Relaxed surfaces of Hf2Sn (P63/mmc)

Miller indices refer to the conventional cell with roughly a = 5.0 Å, c = 6.1 Å. A slab's termination, or an adsorbate's site, needn't be the most stable one. Unless it was free, the lattice is the bulk crystal's, which may come from another functional.

A (11-20) slab with Sn2 beyond the crystal's formula (Hf36Sn20), relaxed in r2SCAN:
56
Lattice="5.919 0 0 0 17.3064 0 0 0 24.9919" pbc="T T F"
Sn 4.439 2.547 7.036
Sn 1.48 14.76 7.036
Hf 1.48 2.891 7.548
Sn 1.48 5.736 7.496
Sn 4.439 11.57 7.496
Hf 4.439 14.416 7.548
Hf 4.439 5.367 7.639
Hf 1.48 11.939 7.639
Hf 0 0 7.693
Hf 2.959 0 7.693
Hf 1.48 7.282 9.911
Hf 4.439 10.024 9.911
Sn 1.48 1.433 10.031
Hf 4.439 1.513 9.952
Hf 0.013 4.314 9.969
Hf 2.946 4.314 9.969
Sn 4.439 7.149 9.95
Sn 1.48 10.158 9.95
Hf 2.973 12.992 9.969
Hf 5.906 12.992 9.969
Hf 1.48 15.793 9.952
Sn 4.439 15.874 10.031
Hf 0 0 12.496
Hf 2.959 0 12.496
Hf 1.48 2.901 12.496
Sn 4.439 2.891 12.496
Sn 1.48 5.826 12.496
Hf 4.439 5.784 12.496
Hf 0 8.653 12.496
Hf 2.959 8.653 12.496
Hf 1.48 11.522 12.496
Sn 4.439 11.48 12.496
Sn 1.48 14.415 12.496
Hf 4.439 14.405 12.496
Sn 1.48 1.433 14.961
Hf 4.439 1.513 15.04
Hf 0.013 4.314 15.023
Hf 2.946 4.314 15.023
Sn 4.439 7.149 15.041
Sn 1.48 10.158 15.041
Hf 2.973 12.992 15.023
Hf 5.906 12.992 15.023
Hf 1.48 15.793 15.04
Sn 4.439 15.874 14.961
Hf 1.48 7.282 15.08
Hf 4.439 10.024 15.08
Hf 0 0 17.299
Hf 2.959 0 17.299
Hf 1.48 2.891 17.444
Hf 4.439 5.367 17.352
Hf 1.48 11.939 17.352
Hf 4.439 14.416 17.444
Sn 1.48 5.736 17.495
Sn 4.439 11.57 17.495
Sn 4.439 2.547 17.956
Sn 1.48 14.76 17.956

A (11-20) slab with Sn3 beyond the crystal's formula (Hf18Sn12), relaxed in r2SCAN:
30
Lattice="5.919 0 0 0 8.6532 0 0 0 24.9919" pbc="T T F"
Sn 0 0 7.17
Sn 4.295 2.815 7.279
Sn 1.624 5.838 7.279
Hf 1.37 2.916 7.573
Hf 4.549 5.737 7.573
Hf 2.959 0 7.668
Hf 4.561 1.425 9.931
Hf 0 4.327 9.927
Hf 2.959 4.327 9.924
Hf 1.358 7.228 9.931
Sn 1.581 1.476 10.057
Sn 4.338 7.177 10.057
Hf 0 0 12.496
Hf 2.959 0 12.496
Sn 4.467 2.833 12.496
Hf 1.496 2.945 12.496
Hf 4.423 5.708 12.496
Sn 1.452 5.82 12.496
Sn 1.581 1.476 14.935
Sn 4.338 7.177 14.935
Hf 4.561 1.425 15.061
Hf 0 4.327 15.065
Hf 2.959 4.327 15.068
Hf 1.358 7.228 15.061
Hf 2.959 0 17.324
Hf 1.37 2.916 17.419
Hf 4.549 5.737 17.419
Sn 4.295 2.815 17.713
Sn 1.624 5.838 17.713
Sn 0 0 17.822

A (11-20) slab with Sn3 beyond the crystal's formula (Hf34Sn20), relaxed in r2SCAN:
54
Lattice="5.919 0 0 0 17.3064 0 0 0 27.4898" pbc="T T F"
Sn 4.439 16.226 7.64
Sn 1.48 1.473 7.69
Hf 1.48 15.976 7.704
Sn 1.48 6.067 9.579
Sn 4.439 11.29 9.636
Sn 4.439 2.747 9.777
Hf 4.439 14.228 9.904
Hf 1.48 3.177 9.955
Hf 4.439 5.658 10.033
Hf 1.48 11.543 10.067
Sn 1.48 14.409 10.06
Hf 0.043 17.273 10.071
Hf 2.917 17.273 10.071
Hf 0.004 8.655 10.187
Hf 2.956 8.655 10.187
Sn 1.48 1.517 12.409
Hf 2.975 4.364 12.432
Hf 5.903 4.364 12.432
Hf 2.96 12.94 12.442
Hf 5.918 12.94 12.442
Sn 4.439 15.845 12.407
Hf 4.439 1.476 12.454
Hf 1.48 7.125 12.458
Sn 4.439 7.219 12.494
Sn 1.48 10.059 12.549
Hf 4.439 10.165 12.475
Hf 1.48 15.892 12.576
Sn 4.439 2.921 14.941
Hf 4.439 14.394 14.914
Hf 0.001 0.04 15.048
Hf 2.959 0.04 15.048
Hf 1.48 2.815 15.014
Sn 1.48 5.761 14.996
Hf 4.439 5.854 15.032
Hf 1.48 11.504 15.036
Hf 0.016 8.616 15.057
Hf 2.944 8.616 15.057
Sn 4.439 11.463 15.081
Sn 1.48 14.442 15.083
Hf 2.963 4.324 17.302
Hf 5.915 4.324 17.302
Hf 4.439 1.437 17.423
Hf 3.002 13.013 17.419
Hf 5.876 13.013 17.419
Sn 4.439 15.877 17.43
Hf 1.48 7.322 17.457
Hf 4.439 9.803 17.534
Hf 1.48 16.058 17.585
Sn 1.48 10.233 17.713
Sn 1.48 1.69 17.854
Sn 4.439 6.912 17.911
Sn 4.439 11.506 19.8
Sn 1.48 14.06 19.85
Hf 4.439 14.31 19.786

A (11-20) slab with Sn beyond the crystal's formula (Hf34Sn18), relaxed in r2SCAN:
52
Lattice="5.919 0 0 0 17.3064 0 0 0 27.4898" pbc="T T F"
Sn 4.439 16.418 7.689
Hf 1.48 16.256 7.827
Sn 1.48 5.997 9.611
Sn 4.439 11.304 9.618
Sn 4.439 2.745 9.813
Hf 4.439 14.265 9.86
Hf 1.48 3.072 10.003
Hf 4.439 5.652 10.03
Hf 1.48 11.561 10.031
Sn 1.48 14.456 10.003
Hf 0.032 0.03 10.127
Hf 2.927 0.03 10.127
Hf 0.002 8.639 10.164
Hf 2.958 8.639 10.164
Hf 2.965 4.337 12.418
Hf 5.914 4.337 12.418
Hf 1.48 7.125 12.449
Hf 4.439 10.156 12.438
Hf 0.004 12.957 12.392
Hf 2.956 12.957 12.392
Sn 4.439 15.834 12.414
Sn 1.48 1.5 12.481
Hf 4.439 1.46 12.52
Sn 4.439 7.21 12.493
Sn 1.48 10.054 12.506
Hf 1.48 15.88 12.583
Hf 4.439 14.406 14.907
Sn 4.439 2.926 14.983
Sn 1.48 5.77 14.997
Hf 4.439 5.855 15.04
Hf 1.48 11.519 14.97
Sn 4.439 11.48 15.008
Hf 2.963 0.023 15.098
Hf 5.915 0.023 15.098
Hf 1.48 2.824 15.052
Hf 0.005 8.643 15.072
Hf 2.954 8.643 15.072
Sn 1.48 14.452 15.076
Hf 2.961 4.341 17.326
Hf 5.917 4.341 17.326
Hf 2.992 12.95 17.363
Hf 5.887 12.95 17.363
Hf 4.439 1.419 17.459
Hf 1.48 7.328 17.46
Hf 4.439 9.907 17.487
Sn 4.439 15.83 17.487
Hf 1.48 16.021 17.63
Sn 1.48 10.235 17.676
Sn 1.48 1.675 17.872
Sn 4.439 6.983 17.879
Hf 4.439 14.03 19.662
Sn 1.48 13.868 19.801

A (11-20) slab with Sn2 beyond the crystal's formula (Hf32Sn18), relaxed in r2SCAN:
50
Lattice="5.919 0 0 0 17.3064 0 0 0 27.4898" pbc="T T F"
Sn 4.439 16.004 7.875
Sn 1.48 6.014 9.642
Sn 4.439 11.259 9.629
Sn 4.439 2.778 9.747
Sn 1.48 14.573 9.805
Hf 1.48 3.079 10.004
Hf 4.439 5.689 10.025
Hf 1.48 11.674 10.045
Hf 4.439 14.152 10.006
Hf 2.985 0.071 10.108
Hf 5.894 0.071 10.108
Hf 2.968 8.649 10.184
Hf 5.911 8.649 10.184
Sn 1.48 1.475 12.442
Hf 2.961 4.345 12.404
Hf 5.917 4.345 12.404
Hf 4.439 1.467 12.464
Hf 1.48 7.161 12.465
Sn 4.439 7.219 12.505
Sn 1.48 10.096 12.507
Hf 4.439 10.157 12.491
Hf 0.015 12.957 12.462
Hf 2.945 12.957 12.462
Hf 1.48 15.84 12.486
Sn 4.439 15.834 12.452
Hf 2.974 0.022 15.028
Hf 5.904 0.022 15.028
Hf 1.48 2.823 14.999
Sn 4.439 2.884 14.983
Sn 1.48 5.761 14.985
Hf 4.439 5.818 15.025
Hf 1.48 11.513 15.026
Sn 4.439 11.505 15.047
Hf 4.439 14.447 15.004
Sn 1.48 14.452 15.038
Hf 0.002 8.634 15.086
Hf 2.958 8.634 15.086
Hf 0.008 4.331 17.306
Hf 2.951 4.331 17.306
Hf 4.439 1.305 17.445
Hf 0.025 12.909 17.382
Hf 2.934 12.909 17.382
Hf 1.48 7.29 17.465
Hf 4.439 9.901 17.486
Hf 1.48 16.134 17.484
Sn 1.48 10.201 17.743
Sn 4.439 15.713 17.685
Sn 4.439 6.965 17.847
Sn 1.48 1.721 17.861
Sn 1.48 14.282 19.615

A (11-20) slab with Sn beyond the crystal's formula (Hf34Sn18), relaxed in r2SCAN:
52
Lattice="5.919 0 0 0 17.3064 0 0 0 24.9919" pbc="T T F"
Sn 1.48 15.388 6.377
Sn 4.439 3.108 7.495
Hf 4.439 14.657 7.487
Sn 4.439 11.801 7.624
Hf 1.48 12.822 7.597
Hf 0.001 0.315 7.684
Hf 2.958 0.315 7.684
Hf 1.48 3.006 7.716
Hf 1.48 15.513 9.45
Sn 4.439 7.012 9.638
Hf 4.439 9.914 9.857
Sn 1.48 10.221 9.857
Hf 1.48 7.324 10.036
Sn 4.439 15.975 9.995
Sn 1.48 1.304 10.111
Hf 4.439 1.624 10.12
Hf 0.043 4.337 10.071
Hf 2.916 4.337 10.071
Hf 2.98 12.926 10.106
Hf 5.898 12.926 10.106
Sn 1.48 14.463 12.291
Hf 4.439 5.837 12.418
Hf 0 0 12.496
Hf 2.959 0 12.496
Hf 1.48 2.908 12.505
Sn 1.48 5.878 12.537
Hf 0 8.653 12.496
Hf 2.959 8.653 12.496
Sn 4.439 11.428 12.455
Hf 4.439 14.398 12.487
Hf 1.48 11.47 12.574
Sn 4.439 2.844 12.701
Hf 0.021 4.38 14.886
Hf 2.939 4.38 14.886
Hf 3.003 12.969 14.921
Hf 5.876 12.969 14.921
Hf 1.48 15.682 14.872
Sn 4.439 16.002 14.881
Sn 1.48 1.331 14.997
Hf 4.439 9.983 14.956
Sn 4.439 7.085 15.135
Hf 1.48 7.392 15.135
Sn 1.48 10.294 15.353
Hf 4.439 1.793 15.542
Hf 4.439 14.3 17.276
Hf 2.961 16.991 17.308
Hf 5.918 16.991 17.308
Hf 4.439 4.485 17.395
Sn 1.48 5.506 17.368
Hf 1.48 2.65 17.505
Sn 1.48 14.198 17.497
Sn 4.439 1.918 18.615

A (11-20) slab with Hf6 beyond the crystal's formula (Hf42Sn18), relaxed in r2SCAN:
60
Lattice="5.919 0 0 0 17.3064 0 0 0 24.9919" pbc="T T F"
Sn 1.48 14.725 6.983
Sn 4.439 2.669 7.168
Sn 1.48 5.963 7.186
Hf 4.439 11.291 7.266
Hf 1.48 3.021 7.519
Hf 4.439 5.608 7.503
Hf 2.991 8.652 7.638
Hf 5.888 8.652 7.638
Hf 4.439 14.322 7.551
Hf 0.003 0.01 7.662
Hf 2.957 0.01 7.662
Hf 1.48 11.828 7.687
Hf 0 4.321 9.901
Hf 2.96 4.321 9.901
Hf 1.48 15.784 9.906
Sn 1.48 1.446 9.974
Hf 4.439 1.479 9.981
Hf 1.48 7.204 9.976
Sn 4.439 7.173 9.952
Hf 4.439 10.123 9.972
Hf 3.005 12.988 9.999
Hf 5.874 12.988 9.999
Sn 4.439 15.848 9.984
Sn 1.48 10.11 10.053
Hf 4.439 5.782 12.449
Hf 0 0 12.496
Hf 2.959 0 12.496
Hf 1.48 2.853 12.473
Sn 4.439 2.886 12.503
Sn 1.48 5.75 12.463
Hf 0 8.653 12.496
Hf 2.959 8.653 12.496
Hf 1.48 11.524 12.543
Sn 4.439 11.556 12.529
Sn 1.48 14.421 12.489
Hf 4.439 14.454 12.519
Sn 4.439 7.196 14.939
Sn 1.48 1.459 15.008
Hf 0.045 4.319 14.993
Hf 2.914 4.319 14.993
Hf 1.48 7.183 15.02
Sn 1.48 10.133 15.04
Hf 4.439 10.103 15.016
Hf 1.48 15.828 15.011
Sn 4.439 15.86 15.018
Hf 4.439 1.523 15.086
Hf 0 12.985 15.09
Hf 2.959 12.985 15.09
Hf 4.439 5.479 17.305
Hf 2.962 17.296 17.33
Hf 5.916 17.296 17.33
Hf 1.48 2.985 17.441
Hf 0.031 8.654 17.354
Hf 2.928 8.654 17.354
Hf 1.48 11.698 17.489
Hf 4.439 14.285 17.473
Hf 1.48 6.016 17.725
Sn 4.439 11.344 17.806
Sn 1.48 14.637 17.824
Sn 4.439 2.581 18.009
